Relaxed point defects in Ag3SbS4 (Pmn21)

Each is one defect in a periodic cell, named by the atoms that it adds and removes. Nearby atoms may have rearranged, and its site needn't be the most stable one. Unless it was free, the lattice is the bulk crystal's, which may come from another functional.

P in place of one S atom (Ag18PS23Sb6, charge +1), loosely relaxed in r2SCAN:
48
Lattice="0 7.1066 -6.7604 8.0638 0 -6.7604 -8.0638 -7.1066 -6.7604" pbc="T T T"
Sb 0.117 -1.197 -17.166
Ag 2.059 2.497 -17.197
S 0.235 0.955 -16.197
Ag -1.373 -3.269 -14.36
Sb 3.912 1.341 -13.68
Ag 6.125 4.918 -13.702
Ag -0.207 0.985 -13.625
Ag 0.139 -5.712 -13.543
Sb -4.015 1.236 -13.485
P -1.013 -1.224 -12.87
S 1.891 2.379 -12.936
S -2.084 2.531 -12.873
S 5.823 2.482 -12.824
S -2.138 -4.897 -12.66
S -2.983 -1.23 -12.582
S 3.807 -0.796 -12.626
Ag 1.891 2.153 -10.418
Ag -1.979 2.334 -10.359
Sb -0.123 -1.178 -10.288
Ag 6.181 2.332 -10.302
Ag -5.989 -5.159 -10.249
Ag 3.883 6.181 -10.151
Ag -1.75 -4.801 -10.126
Ag 3.945 -1 -10.023
Ag -3.938 -1.226 -9.936
S -6.097 -2.565 -9.765
S 6.138 4.85 -9.77
S 1.911 4.666 -9.569
S 1.858 -2.28 -9.476
S -2.011 4.76 -9.461
S -0.084 1.004 -9.325
S -4.062 1.253 -9.301
S -1.852 -2.441 -9.232
S 4.035 1.425 -9.216
S -3.874 -5.751 -9.132
Ag -5.459 -2.207 -7.438
Ag 1.485 4.314 -7.165
Ag 1.951 -2.275 -6.919
Sb 3.996 1.148 -6.858
Ag -2.328 -2.118 -6.757
Ag -0.158 1.183 -6.78
S -5.882 -4.423 -6.164
S 3.999 -1.072 -6.012
S 2.068 2.247 -5.98
S 0.158 6.041 -6.024
S -0.112 -1.218 -5.858
Sb -0.057 -1.257 -3.494
S -0.039 0.937 -2.582

P in place of one S atom (Ag18PS23Sb6, atomic moments summing to 0.6 μB), loosely relaxed in r2SCAN:
48
Lattice="0 7.1066 -6.7604 8.0638 0 -6.7604 -8.0638 -7.1066 -6.7604" pbc="T T T"
Sb 0.134 -1.177 -17.173
Ag 2.084 2.483 -17.249
S -1.881 -2.262 -16.486
S 0.219 0.978 -16.22
Ag -1.266 -3.24 -14.291
Sb 3.909 1.374 -13.687
Ag 6.063 4.923 -13.726
Ag 0.121 -5.727 -13.564
Ag -0.204 1.033 -13.612
Sb -4.272 1.14 -13.438
S -2.263 2.417 -12.9
S 1.894 2.421 -12.935
P -0.814 -1.23 -12.811
S 5.845 2.49 -12.843
S -2.158 -4.905 -12.645
S 3.789 -0.758 -12.638
S -2.801 -1.278 -12.529
Ag 1.902 2.151 -10.422
Ag -1.96 2.28 -10.432
Ag -6.013 -5.112 -10.257
Sb -0.031 -1.246 -10.26
Ag 6.176 2.343 -10.315
Ag -1.827 -4.81 -10.082
Ag 3.918 6.201 -10.137
Ag -3.812 -1.223 -9.986
Ag 4.008 -0.997 -10.043
S -6.035 -2.505 -9.843
S 1.926 4.67 -9.578
S -1.979 4.718 -9.477
S 1.954 -2.303 -9.42
S -0.065 0.972 -9.362
S -4.049 1.258 -9.302
S -1.763 -2.459 -9.156
S 4.042 1.424 -9.207
S -3.951 -5.752 -9.096
Ag -5.483 -2.154 -7.486
Ag 1.491 4.353 -7.17
Ag 1.913 -2.215 -6.888
Ag -0.159 1.146 -6.824
Sb 3.985 1.173 -6.838
Ag -2.446 -2.252 -6.691
S -6.033 -4.27 -6.2
S 3.983 -1.047 -5.995
S 2.03 2.263 -6.004
S 0.099 6.036 -6.036
S -0.188 -1.24 -5.86
Sb -0.047 -1.261 -3.504
S -0.051 0.931 -2.596

P in place of one S atom (Ag18PS23Sb6, charge -1), loosely relaxed in r2SCAN:
48
Lattice="0 7.1066 -6.7604 8.0638 0 -6.7604 -8.0638 -7.1066 -6.7604" pbc="T T T"
Sb 0.118 -1.216 -17.131
S -1.728 -2.441 -16.248
S 0.111 0.964 -16.232
Ag -0.519 -3.25 -14.065
Ag 2.177 -2.073 -14.082
Ag 5.89 4.856 -13.764
Sb 3.901 1.392 -13.741
Ag 0.074 -6.02 -13.59
Ag -0.078 1.107 -13.518
Sb -4.267 1.066 -13.323
S 1.798 -4.283 -13.009
S 1.962 2.546 -12.951
S -2.298 2.434 -12.895
P -0.74 -1.135 -12.825
S -2.126 -4.861 -12.662
S -2.803 -1.16 -12.707
S 3.735 -0.741 -12.706
Ag 1.933 -4.623 -10.532
Ag 1.889 2.145 -10.448
Ag -1.951 2.275 -10.446
Ag 6.111 2.272 -10.419
Sb -0.083 -1.219 -10.314
Ag -3.701 -1.082 -10.255
Ag -5.961 -4.914 -10.111
Ag -1.978 -4.822 -10.093
Ag 4.013 -0.947 -10.112
Ag 4.126 6.023 -10.034
S -5.917 -2.332 -9.815
S 1.933 4.661 -9.573
S 1.932 -2.259 -9.494
S -1.985 4.748 -9.503
S -4.11 1.337 -9.356
S -0.072 0.989 -9.35
S -1.816 -2.434 -9.194
S 4.02 1.428 -9.165
S -3.984 -5.914 -9.006
Ag 1.518 4.307 -7.178
Ag 1.902 -2.069 -6.988
Ag -0.031 1.053 -6.815
Sb 4.023 1.21 -6.779
Ag -2.554 -2.269 -6.738
S -2.169 2.415 -6.158
S -0.023 5.846 -5.997
S -0.239 -1.311 -5.874
S 3.966 -1.016 -5.925
S 2.05 2.266 -5.923
Sb -0.027 -1.254 -3.518
S -0.03 0.954 -2.652

P in place of one S atom (Ag18PS23Sb6, charge +3), loosely relaxed in r2SCAN:
48
Lattice="0 7.1066 -6.7604 8.0638 0 -6.7604 -8.0638 -7.1066 -6.7604" pbc="T T T"
Ag 2.142 1.567 -17.257
Sb -0.061 -1.308 -17.01
S -0.011 0.925 -16.152
Ag -2.104 -2.315 -13.815
Ag 1.911 -2.288 -13.698
Sb -4.091 1.224 -13.721
Sb 4.049 1.249 -13.675
Ag 0.065 1.152 -13.597
Ag 5.996 4.674 -13.639
Ag 0.016 -6.027 -13.55
S -2.118 2.355 -12.961
S 2.119 2.506 -12.963
S -2.03 -4.678 -12.828
S -4.028 -0.969 -12.845
S -0.13 -1.207 -12.706
Ag -2.573 2.851 -10.636
Sb -0.045 -1.904 -10.453
Ag 2.121 2.387 -10.473
Ag 6.162 2.269 -10.352
Ag -1.969 -4.848 -10.282
Ag -4.26 -1.161 -10.336
Ag 4.096 -0.858 -10.35
Ag 3.942 5.996 -10.198
S -6.203 -2.476 -9.453
S -2.167 -2.398 -9.517
S 1.88 4.668 -9.452
S 6.033 4.667 -9.545
S -4.109 -5.828 -9.323
S -3.795 1.155 -9.279
S 0.672 0.391 -9.249
S 4.064 1.353 -9.195
P 2.02 -1.174 -9.088
Ag -2.163 -2.328 -7.021
Ag 2.003 4.91 -6.951
Ag 2.191 -2.128 -6.861
Sb 4.089 1.317 -6.781
Ag 0.148 1.055 -6.578
S -5.99 -4.709 -6.065
S -4.087 -0.989 -6.06
S -2.034 2.291 -6.122
S 2.117 2.489 -6.124
S 4.165 -0.931 -5.967
S -0.067 -1.396 -5.919
S -0.053 5.82 -5.856
Ag 1.823 2.222 -3.653
Sb -0.013 -1.262 -3.506
S -2.019 -2.232 -2.634
S -0.033 0.923 -2.598

P in place of one S atom (Ag18PS23Sb6, charge +2, atomic moments summing to 0.7 μB), loosely relaxed in r2SCAN:
48
Lattice="0 7.1066 -6.7604 8.0638 0 -6.7604 -8.0638 -7.1066 -6.7604" pbc="T T T"
Ag 2.112 1.584 -17.267
Sb -0.065 -1.3 -17.012
S -0.015 0.925 -16.138
Ag -2.096 -2.35 -13.807
Ag 1.915 -2.296 -13.718
Sb -4.081 1.22 -13.708
Sb 4.058 1.253 -13.68
Ag -0.01 -6.03 -13.553
Ag 0.06 1.169 -13.573
Ag 5.964 4.727 -13.615
S -2.118 2.372 -12.961
S 2.125 2.48 -12.936
S -2.057 -4.692 -12.811
S -4.029 -0.98 -12.845
S -0.124 -1.212 -12.731
Ag -2.541 2.863 -10.627
Sb -0.066 -1.86 -10.461
Ag -6.153 -4.858 -10.383
Ag 2.068 2.328 -10.441
Ag 6.207 2.26 -10.393
Ag -1.95 -4.828 -10.27
Ag -4.248 -1.12 -10.326
Ag 4.1 -0.841 -10.329
Ag 3.933 5.969 -10.158
S -6.195 -2.455 -9.466
S -2.17 -2.391 -9.504
S 1.864 4.645 -9.459
S 6.045 4.668 -9.542
S -4.074 -5.851 -9.304
S 0.667 0.338 -9.271
S -3.815 1.195 -9.288
S 4.098 1.429 -9.204
P 2.01 -1.302 -9.133
Ag -2.157 -2.292 -7.003
Ag 2.008 4.878 -6.965
Ag 2.184 -2.189 -6.893
Sb 4.067 1.308 -6.813
Ag 0.105 1.035 -6.662
S -5.989 -4.71 -6.082
S -4.099 -0.966 -6.066
S -2.028 2.316 -6.148
S 2.096 2.453 -6.117
S -0.057 -1.391 -5.882
S 4.117 -0.91 -5.948
S -0.04 5.821 -5.855
Sb -0.018 -1.247 -3.492
S -2.014 -2.215 -2.614
S 0.01 0.943 -2.606

Sn in place of one Sb atom (Ag18S24Sb5Sn, charge +1), relaxed in r2SCAN:
48
Lattice="0 7.1066 -6.7604 8.0638 0 -6.7604 -8.0638 -7.1066 -6.7604" pbc="T T T"
Ag 1.882 2.105 -17.227
Sb 0.029 -1.335 -17.012
S -1.939 -2.432 -16.256
S -0.002 0.865 -16.111
Ag 2.102 -2.311 -13.867
Ag -2.136 -2.313 -13.751
Sb -4.035 1.269 -13.672
Ag 5.96 4.762 -13.729
Ag 0.013 -6.077 -13.559
Sb 3.998 1.262 -13.589
Ag -0.033 1.059 -13.502
S -2.125 -4.742 -12.934
S -2.083 2.428 -12.925
S 0.017 -1.37 -12.799
S 2.032 2.383 -12.798
S -3.96 -0.906 -12.74
Ag -2.006 -5.525 -10.622
Sn 0.394 -1.428 -10.486
Ag -1.932 2.309 -10.439
Ag 2.544 2.761 -10.431
Ag 4.127 -1.293 -10.251
Ag 6.018 2.218 -10.296
Ag -4.199 -0.783 -10.196
Ag 4.155 6.181 -10.224
S -6.039 -2.444 -9.599
S -1.812 4.653 -9.461
S 2.106 -2.626 -9.423
S 2.055 4.903 -9.354
S -4.08 -5.663 -9.27
S -1.81 -1.408 -9.271
S 3.946 1.101 -9.292
S -0.657 0.436 -9.217
S -4.054 1.525 -9.194
Ag -2.07 -2.303 -6.916
Ag 2.09 -2.311 -6.933
Sb 3.978 1.221 -6.921
Ag -0.02 1.091 -6.75
Ag 2.114 4.901 -6.828
S -5.987 -4.701 -6.164
S 2.043 2.413 -6.194
S -4.064 -0.967 -6.024
S 4.056 -0.964 -6.019
S -2.121 2.391 -6.041
S -0.043 5.778 -5.857
S 0.034 -1.318 -5.842
Ag 1.842 2.216 -3.695
Sb 0.067 -1.226 -3.477
S -0.047 0.972 -2.609

Sn in place of one Sb atom (Ag36S48Sb11Sn, charge -1), relaxed in r2SCAN:
96
Lattice="8.0638 7.1066 -6.7604 -8.0638 7.1066 -6.7604 0 14.2133 6.7604" pbc="T T T"
Sb -0.003 12.95 -10.26
Sn -0.005 20.057 -10.276
S -1.944 11.801 -9.497
S 1.936 11.796 -9.497
S 0.015 15.164 -9.411
S -0.008 22.29 -9.39
Ag -6.016 11.95 -6.972
Ag -2.084 11.921 -6.98
Ag 2.073 11.943 -6.982
Ag 6.01 11.932 -6.967
Ag -2.06 19.03 -7.022
Ag 2.047 19.048 -7.023
Sb -4.039 8.353 -6.887
Sb 4.034 8.355 -6.887
Sb -4.029 15.463 -6.885
Sb 4.027 15.465 -6.885
Ag -0.003 22.394 -6.872
Ag -0.002 8.18 -6.819
Ag -0.002 15.301 -6.839
S -5.967 9.518 -6.122
S -2.101 9.506 -6.112
S 2.095 9.511 -6.122
S 5.962 9.515 -6.111
S -2.097 16.617 -6.102
S 2.091 16.618 -6.11
S -2.102 23.722 -6.098
S 2.094 23.724 -6.108
S -4.032 13.255 -6.026
S 4.026 13.257 -6.027
S -0.007 12.939 -5.873
S -0.007 20.05 -5.874
S -0.008 27.152 -5.871
Ag -6.104 9.422 -3.601
Ag -1.945 9.388 -3.588
Ag 1.978 9.382 -3.603
Ag 6.141 9.423 -3.585
Ag -6.137 16.435 -3.615
Ag -1.943 16.489 -3.589
Ag 1.957 16.486 -3.603
Ag 6.132 16.47 -3.592
Ag -1.929 23.593 -3.59
Ag 1.961 23.583 -3.605
Sb -0.002 5.849 -3.495
Ag -4.04 6.025 -3.469
Ag 4.023 6.025 -3.468
Sb -0.004 12.952 -3.502
Ag -4.08 13.129 -3.461
Ag 4.062 13.123 -3.463
Sb -0.005 20.06 -3.506
Ag -4.048 20.239 -3.469
Ag 4.015 20.246 -3.473
S -1.946 4.697 -2.744
S 1.939 4.69 -2.745
S -6.098 11.792 -2.742
S -1.953 11.817 -2.746
S 1.941 11.812 -2.743
S 6.087 11.795 -2.744
S -6.128 18.904 -2.746
S -1.946 18.915 -2.732
S 1.932 18.912 -2.729
S 6.11 18.92 -2.741
S 0.013 8.062 -2.642
S 0.005 15.158 -2.629
S 0.011 22.264 -2.624
S -4.029 8.366 -2.494
S 4.046 8.366 -2.494
S -4.024 15.496 -2.491
S 4.022 15.489 -2.49
S -4.021 22.592 -2.496
S 4.041 22.597 -2.496
Ag -2.084 11.919 -0.226
Ag 2.074 11.934 -0.224
Ag -6.007 19.036 -0.232
Ag -2.076 19.021 -0.217
Ag 2.056 19.044 -0.214
Ag 5.987 19.017 -0.222
Ag -0.001 1.089 -0.061
Ag -0.001 15.29 -0.062
Sb -4.037 15.463 -0.123
Sb 4.03 15.463 -0.122
Ag -0.004 8.165 -0.046
S -2.104 9.515 0.65
S 2.099 9.514 0.637
S -2.095 16.613 0.65
S 2.088 16.618 0.641
S -4.045 13.252 0.733
S 4.036 13.252 0.735
S -4.04 20.351 0.727
S 4.025 20.354 0.728
S -0.006 5.826 0.846
S -0.007 12.933 0.89
S -0.012 20.043 0.895
Ag -1.928 16.491 3.165
Ag 1.965 16.481 3.152
Sb -0.004 12.951 3.261
S 0.013 15.161 4.13

Sn in place of one Sb atom (Ag36S48Sb11Sn, atomic moments summing to 0.8 μB), relaxed in r2SCAN:
96
Lattice="8.0638 7.1066 -6.7604 -8.0638 7.1066 -6.7604 0 14.2133 6.7604" pbc="T T T"
Sb -0.01 12.965 -10.254
Sn -0.009 20.079 -10.27
S -1.954 11.817 -9.49
S 1.929 11.811 -9.487
S 0.008 15.181 -9.402
S -0.007 22.321 -9.387
Ag -2.096 11.933 -6.97
Ag 5.998 11.945 -6.96
Ag -6.023 11.963 -6.968
Ag 2.072 11.959 -6.969
Ag -2.068 19.042 -6.998
Ag 2.046 19.061 -6.998
Sb -4.041 8.37 -6.881
Sb 4.032 8.372 -6.881
Sb -4.042 15.47 -6.879
Sb 4.028 15.472 -6.879
Ag -0.004 22.41 -6.858
Ag -0.002 8.195 -6.816
Ag -0.007 15.317 -6.834
S -5.968 9.532 -6.106
S -2.103 9.519 -6.101
S 2.093 9.526 -6.113
S 5.959 9.529 -6.096
S -2.106 16.623 -6.096
S 2.091 16.625 -6.104
S -2.105 23.727 -6.101
S 2.092 23.731 -6.11
S -4.048 13.257 -6.016
S 4.029 13.259 -6.013
S -0.014 12.952 -5.882
S -0.012 20.055 -5.877
S -0.01 27.164 -5.866
Ag -6.108 9.426 -3.579
Ag -1.952 9.395 -3.575
Ag 1.969 9.385 -3.593
Ag 6.134 9.435 -3.562
Ag -6.126 16.459 -3.592
Ag -1.954 16.491 -3.579
Ag 1.962 16.482 -3.593
Ag 6.12 16.476 -3.581
Ag -1.93 23.606 -3.586
Ag 1.957 23.598 -3.599
Sb -0.009 5.865 -3.495
Ag -4.047 6.034 -3.461
Ag 4.013 6.039 -3.464
Sb -0.013 12.97 -3.507
Ag -4.088 13.119 -3.451
Sb -0.008 20.065 -3.502
Ag -4.047 20.254 -3.453
Ag 4.014 20.255 -3.452
Ag 4.042 13.119 -3.445
S -1.95 4.71 -2.739
S 1.929 4.704 -2.741
S -6.111 11.803 -2.724
S -1.956 11.829 -2.739
S 1.926 11.821 -2.737
S 6.081 11.815 -2.728
S -6.129 18.92 -2.737
S -1.951 18.92 -2.734
S 1.93 18.914 -2.732
S 6.11 18.93 -2.737
S 0.005 8.078 -2.633
S 0.001 15.178 -2.628
S 0.008 22.271 -2.624
S -4.035 8.379 -2.491
S 4.04 8.384 -2.491
S -4.032 15.496 -2.501
S 4.029 15.493 -2.5
S -4.025 22.612 -2.493
S 4.036 22.614 -2.493
Ag -2.088 11.94 -0.217
Ag 2.064 11.951 -0.215
Ag -2.076 19.035 -0.214
Ag 5.987 19.031 -0.215
Ag -6.004 19.052 -0.215
Ag 2.059 19.058 -0.213
Ag -0.003 1.104 -0.052
Ag -0.005 15.306 -0.058
Sb -4.041 15.465 -0.124
Sb 4.027 15.466 -0.122
Ag -0.009 8.185 -0.037
S 2.089 9.527 0.649
S -2.103 16.621 0.644
S 2.089 16.625 0.637
S -2.106 9.529 0.657
S -4.052 13.254 0.744
S 4.031 13.253 0.742
S -4.037 20.368 0.733
S 4.025 20.37 0.731
S -0.013 5.842 0.843
S -0.013 12.945 0.89
S -0.012 20.053 0.895
Ag -1.932 16.5 3.166
Ag 1.958 16.49 3.155
Sb -0.006 12.963 3.265
S 0.007 15.172 4.134

Pd in place of one Ag atom (Ag17PdS24Sb6, charge +1, atomic moments summing to 1.6 μB), relaxed in r2SCAN:
48
Lattice="0 7.1066 -6.7604 8.0638 0 -6.7604 -8.0638 -7.1066 -6.7604" pbc="T T T"
Pd 2.052 2.331 -17.146
Sb 0.052 -1.248 -17.036
S -1.935 -2.313 -16.259
S 0.189 1.064 -16.25
Ag -2.077 -2.385 -13.738
Ag 2.026 -2.278 -13.731
Ag 0.048 1.115 -13.667
Ag 6.019 4.762 -13.708
Ag -0.003 -6.03 -13.618
Sb 4.029 1.219 -13.589
Sb -4.047 1.251 -13.593
S -2.076 2.373 -12.874
S -2.109 -4.755 -12.815
S -3.997 -0.966 -12.782
S 2.099 2.401 -12.831
S -0.051 -1.253 -12.681
Ag -6.052 -4.872 -10.371
Sb -0.025 -1.231 -10.306
Ag -2.024 2.297 -10.338
Ag 1.95 2.276 -10.312
Ag 6.095 2.336 -10.285
Ag -1.884 -4.811 -10.246
Ag 3.971 -1.125 -10.199
Ag -4.084 -1.029 -10.211
Ag 3.978 6.063 -10.242
S 1.922 -2.535 -9.536
S -6.101 -2.43 -9.482
S -1.968 -2.347 -9.511
S -1.938 4.726 -9.48
S 1.946 4.707 -9.48
S -0.042 0.971 -9.412
S -3.995 -5.806 -9.214
S 4.031 1.247 -9.249
S -4.121 1.346 -9.239
Ag -2.064 -2.316 -6.978
Ag 2.083 -2.32 -7.005
Ag 2.091 4.835 -6.964
Sb 4.019 1.234 -6.867
Ag 0.001 1.079 -6.844
S -2.088 2.362 -6.07
S 2.085 2.405 -6.12
S -6.045 -4.668 -6.019
S -4.028 -1.007 -6.009
S 4.037 -0.989 -6.045
S 0.006 -1.297 -5.885
S 0.01 5.819 -5.878
Sb 0.01 -1.254 -3.508
S 0.007 0.967 -2.655

Pd in place of one Ag atom (Ag17PdS24Sb6, charge +3), relaxed in r2SCAN:
48
Lattice="0 7.1066 -6.7604 8.0638 0 -6.7604 -8.0638 -7.1066 -6.7604" pbc="T T T"
Pd 2.004 2.392 -17.132
Sb 0.058 -1.262 -17.048
S 0.22 1.097 -16.291
S -1.941 -2.296 -16.247
Ag -2.055 -2.401 -13.728
Ag 2.01 -2.31 -13.71
Ag 0.072 1.14 -13.725
Ag 6.048 4.732 -13.707
Ag 0.013 -6.017 -13.645
Sb -4.05 1.237 -13.586
Sb 4.029 1.202 -13.592
S -2.068 2.343 -12.855
S -2.109 -4.759 -12.809
S -3.999 -0.989 -12.79
S 2.093 2.396 -12.817
S -0.055 -1.211 -12.702
Ag -6.055 -4.855 -10.347
Sb -0.013 -1.218 -10.314
Ag -2.068 2.303 -10.304
Ag 1.945 2.316 -10.29
Ag 6.063 2.371 -10.276
Ag 3.954 6.073 -10.273
Ag -1.913 -4.812 -10.243
Ag 3.969 -1.109 -10.235
Ag -4.09 -1.024 -10.231
S 1.967 -2.517 -9.509
S -6.077 -2.43 -9.459
S -1.951 -2.343 -9.507
S -1.938 4.731 -9.478
S 1.97 4.718 -9.464
S -0.042 0.994 -9.425
S 4.027 1.23 -9.259
S -4.178 1.336 -9.259
S -3.989 -5.828 -9.226
Ag -2.035 -2.356 -6.97
Ag 2.111 -2.342 -6.982
Ag 0.004 1.07 -6.865
Sb 4.012 1.232 -6.867
Ag 2.089 4.802 -6.943
S 4.056 -1.007 -6.055
S -2.082 2.338 -6.062
S 2.066 2.39 -6.098
S -6.087 -4.665 -5.957
S -4.023 -1.045 -6.023
S 0.014 -1.293 -5.901
S 0.011 5.842 -5.899
Sb 0.018 -1.255 -3.514
S -0.003 0.981 -2.662

Pd in place of one Ag atom (Ag17PdS24Sb6, charge -1), loosely relaxed in r2SCAN:
48
Lattice="0 7.1066 -6.7604 8.0638 0 -6.7604 -8.0638 -7.1066 -6.7604" pbc="T T T"
Pd 1.493 1.738 -17.707
Sb 0.028 -1.325 -17.008
S -1.935 -2.418 -16.219
S 0.05 0.892 -16.097
Sb 4.187 1.248 -13.855
Ag 2.115 -2.07 -13.772
Ag 5.962 4.655 -13.761
Ag -2.009 -2.366 -13.69
Sb -3.934 1.241 -13.702
Ag 0.175 1.183 -13.507
Ag 0.174 -6.069 -13.413
S -3.981 -0.976 -12.856
S -2.001 2.376 -12.905
S -2.042 -4.769 -12.845
S 2.275 2.371 -12.818
S 0.003 -1.242 -12.608
Ag -6.071 -4.917 -10.323
Ag -1.75 -4.737 -10.305
Ag -2.387 2.069 -10.347
Ag 1.947 2.174 -10.339
Sb -0.005 -1.178 -10.22
Ag 3.987 -1.105 -10.183
Ag -4.021 -0.825 -10.245
Ag 6.212 2.219 -10.191
Ag 4.015 5.985 -10.213
S -4.691 1.511 -9.556
S -6.067 -2.437 -9.504
S -2.007 -2.29 -9.509
S -1.974 4.635 -9.52
S 1.936 4.654 -9.479
S 1.878 -2.351 -9.446
S -0.179 1.078 -9.447
S -3.895 -5.826 -9.317
S 4.044 1.287 -9.197
Ag -2.076 -2.244 -6.958
Ag 2.054 4.816 -6.96
Ag 2.076 -2.356 -6.947
Ag -0.058 1.115 -6.869
Sb 4.053 1.219 -6.833
S -5.851 -4.593 -6.202
S 2.108 2.374 -6.079
S 4.079 -0.998 -6.016
S -3.98 -0.91 -5.968
S -2.028 2.384 -5.915
S -0.053 5.737 -5.868
S 0.028 -1.267 -5.841
Sb -0.02 -1.309 -3.47
S 0.059 0.87 -2.511

Pd in place of one Ag atom (Ag17PdS24Sb6, atomic moments summing to 0.8 μB), loosely relaxed in r2SCAN:
48
Lattice="0 7.1066 -6.7604 8.0638 0 -6.7604 -8.0638 -7.1066 -6.7604" pbc="T T T"
Pd 2.035 2.311 -17.154
Sb 0.047 -1.229 -17.027
S -1.932 -2.319 -16.25
S 0.23 1.072 -16.241
Ag -2.069 -2.368 -13.729
Ag 2.024 -2.286 -13.705
Ag 0.05 1.104 -13.656
Ag 6.011 4.758 -13.71
Ag 0.013 -6.032 -13.591
Sb -4.049 1.24 -13.643
Sb 4.031 1.231 -13.636
S -2.083 2.367 -12.894
S -2.098 -4.75 -12.822
S -3.994 -0.967 -12.791
S 2.108 2.408 -12.844
S -0.046 -1.25 -12.648
Ag -6.046 -4.873 -10.369
Ag -2.061 2.305 -10.358
Ag -1.83 -4.795 -10.252
Sb -0.007 -1.205 -10.262
Ag 1.956 2.251 -10.33
Ag 6.11 2.331 -10.286
Ag -4.095 -1.074 -10.219
Ag 3.938 -1.14 -10.184
Ag 3.987 6.041 -10.22
S 1.862 -2.525 -9.504
S -6.121 -2.437 -9.468
S -1.964 -2.335 -9.503
S -1.954 4.734 -9.482
S 1.934 4.7 -9.487
S -0.076 1.022 -9.414
S -3.956 -5.801 -9.264
S -4.145 1.321 -9.281
S 4.037 1.257 -9.248
Ag -2.085 -2.308 -6.971
Ag 2.08 -2.287 -7.001
Ag 2.097 4.834 -6.971
Sb 4.03 1.234 -6.871
Ag -0.005 1.067 -6.847
S -2.087 2.365 -6.065
S 2.089 2.396 -6.123
S -5.99 -4.709 -6.033
S -4.038 -0.982 -6.002
S 4.05 -0.977 -6.031
S -0.004 -1.302 -5.872
S 0.011 5.806 -5.875
Sb -0.002 -1.249 -3.499
S 0.012 0.968 -2.644

Pd in place of one Ag atom (Ag17PdS24Sb6, charge +2, atomic moments summing to 0.8 μB), relaxed in r2SCAN:
48
Lattice="0 7.1066 -6.7604 8.0638 0 -6.7604 -8.0638 -7.1066 -6.7604" pbc="T T T"
Pd 2.017 2.345 -17.123
Sb 0.06 -1.246 -17.039
S -1.934 -2.299 -16.254
S 0.201 1.092 -16.259
Ag -2.065 -2.408 -13.735
Ag 2.016 -2.311 -13.708
Ag 0.068 1.109 -13.685
Ag 6.03 4.727 -13.701
Ag 0.018 -6.037 -13.625
Sb -4.043 1.236 -13.601
Sb 4.016 1.205 -13.596
S -2.072 2.353 -12.87
S -2.107 -4.77 -12.82
S -3.995 -0.986 -12.791
S 2.089 2.389 -12.815
S -0.059 -1.244 -12.689
Ag -6.054 -4.867 -10.349
Sb -0.029 -1.222 -10.305
Ag -2.049 2.301 -10.328
Ag 1.947 2.29 -10.288
Ag 6.065 2.355 -10.271
Ag 3.96 6.052 -10.255
Ag -1.899 -4.805 -10.247
Ag 3.944 -1.15 -10.213
Ag -4.094 -1.036 -10.225
S 1.906 -2.535 -9.509
S -6.094 -2.429 -9.466
S -1.972 -2.343 -9.507
S -1.949 4.727 -9.473
S 1.946 4.711 -9.469
S -0.056 0.984 -9.42
S 4.024 1.219 -9.26
S -4.141 1.333 -9.254
S -3.983 -5.828 -9.232
Ag -2.055 -2.341 -6.969
Ag 2.086 -2.336 -6.976
Ag 0.002 1.066 -6.854
Sb 4.012 1.226 -6.873
Ag 2.089 4.813 -6.946
S 4.042 -1.005 -6.053
S -2.095 2.334 -6.062
S 2.073 2.389 -6.108
S -6.046 -4.688 -5.987
S -4.037 -1.03 -6.014
S -0.007 -1.295 -5.888
S 0.004 5.822 -5.888
Sb 0.003 -1.253 -3.503
S -0.006 0.978 -2.659
